Relaxed structures: P-4m2 AlInP2(112) [zincblende (110)] on P-43m Cu3TaSe4(110)

1 cell of AlInP2(112) on 1 of Cu3TaSe4(110), with [1-10] along [001]; the film is strained by −0.7% and −0.9% in the plane and +0.6% along its normal. The learned potential PET-MAD placed the film on the substrate, for up to three pairs of terminations. DFT then relaxed up to 6 Å on each side of the interface, with the rest of the substrate held and the rest of the film rigid, and the same atoms of each slab alone.

The interface (9 Al, 15 Cu, 9 In, 18 P, 20 Se and 5 Ta atoms), relaxed in r2SCAN+rVV10:
76
Lattice="5.6194 0 0 0 7.947 0 0 0 51.84" pbc="T T F"
Se 4.286 4.203 6.774
Cu 3.056 6.09 7.271
Se 1.407 2.013 8.723
Ta 2.814 3.965 8.739
Cu 0.009 3.996 8.791
Se 1.389 6.023 8.886
Cu 2.747 1.962 10.743
Se 4.221 0.001 10.764
Se 4.204 3.929 10.755
Cu 2.856 5.931 10.812
Cu 0 0 12.759
Ta 2.81 0 12.759
Se 1.397 1.998 12.759
Se 1.397 5.949 12.759
Cu 2.81 1.987 14.745
Se 4.222 3.973 14.735
Cu 2.81 5.96 14.745
Se 4.222 0 14.756
Se 1.397 1.976 16.732
Cu 0 3.973 16.732
Ta 2.81 3.973 16.732
Se 1.397 5.971 16.732
Se 4.222 0 18.708
Cu 2.81 1.987 18.719
Se 4.222 3.973 18.73
Cu 2.81 5.96 18.719
Cu 0 0 20.706
Ta 2.81 0 20.706
Se 1.397 1.998 20.706
Se 1.397 5.949 20.706
Se 4.223 0.004 22.7
Cu 2.804 1.999 22.68
Se 4.25 3.967 22.666
Cu 2.841 5.942 22.683
Cu 0.047 3.974 24.644
Se 1.456 2.007 24.677
Ta 2.857 3.956 24.678
Se 1.429 5.962 24.672
Se 4.251 4.069 26.681
Cu 2.421 5.59 26.817
P 1.297 2.165 28.354
P 1.323 5.952 28.68
Al 5.589 4.015 28.843
In 0.066 0.139 28.991
In 2.52 2.068 30.578
P 4.003 4.114 30.587
Al 2.604 6.014 30.672
P 3.972 7.941 30.799
P 1.19 6.104 32.601
Al 5.4 0.067 32.716
In 5.395 4.013 32.703
P 1.214 1.95 32.768
P 3.999 0.146 34.627
Al 2.579 2.037 34.716
In 2.584 6.011 34.716
P 4 3.928 34.804
P 1.189 2.122 36.644
In 5.393 0.039 36.733
Al 5.388 4.013 36.733
P 1.19 5.904 36.821
In 2.584 2.015 38.75
P 3.999 4.098 38.661
Al 2.579 5.988 38.75
P 4 7.879 38.838
Al 5.409 0.013 40.738
In 5.413 4.004 40.733
P 1.23 6.074 40.705
P 1.207 1.917 40.876
P 3.99 0.101 42.658
Al 2.598 2.006 42.839
P 4.019 3.897 42.856
In 2.579 5.965 42.889
Al 0.2 3.951 44.349
In 0.158 0.043 44.392
P 1.458 2.098 44.915
P 1.257 5.872 45.087

The strained slab of P-4m2 AlInP2(112) [zincblende (110)] alone (9 Al, 9 In and 18 P atoms), relaxed in r2SCAN+rVV10:
36
Lattice="5.6194 0 0 0 7.947 0 0 0 30.24" pbc="T T F"
P 1.253 2.165 6.753
P 1.462 5.917 6.921
In 0.16 0.033 7.431
Al 0.192 4.074 7.512
In 2.574 2.051 8.944
P 4.007 4.129 8.996
Al 2.583 6.024 9.005
P 3.995 7.92 9.183
P 1.208 6.106 10.98
Al 5.409 0.064 11.107
P 1.237 1.946 11.138
In 5.417 4.014 11.112
P 4.003 0.142 13.013
Al 2.583 2.033 13.102
In 2.588 6.007 13.102
P 4.004 3.924 13.19
P 1.193 2.118 15.03
In 5.397 0.035 15.119
Al 5.393 4.009 15.119
P 1.194 5.9 15.207
P 4.003 4.094 17.047
In 2.588 2.011 17.136
Al 2.583 5.984 17.136
P 4.004 7.875 17.224
Al 5.413 0.009 19.124
In 5.417 4 19.119
P 1.234 6.07 19.092
P 1.211 1.913 19.262
P 3.994 0.097 21.044
Al 2.602 2.003 21.225
P 4.023 3.893 21.242
In 2.583 5.961 21.276
Al 0.204 3.947 22.735
In 0.162 0.039 22.778
P 1.462 2.095 23.301
P 1.261 5.868 23.473
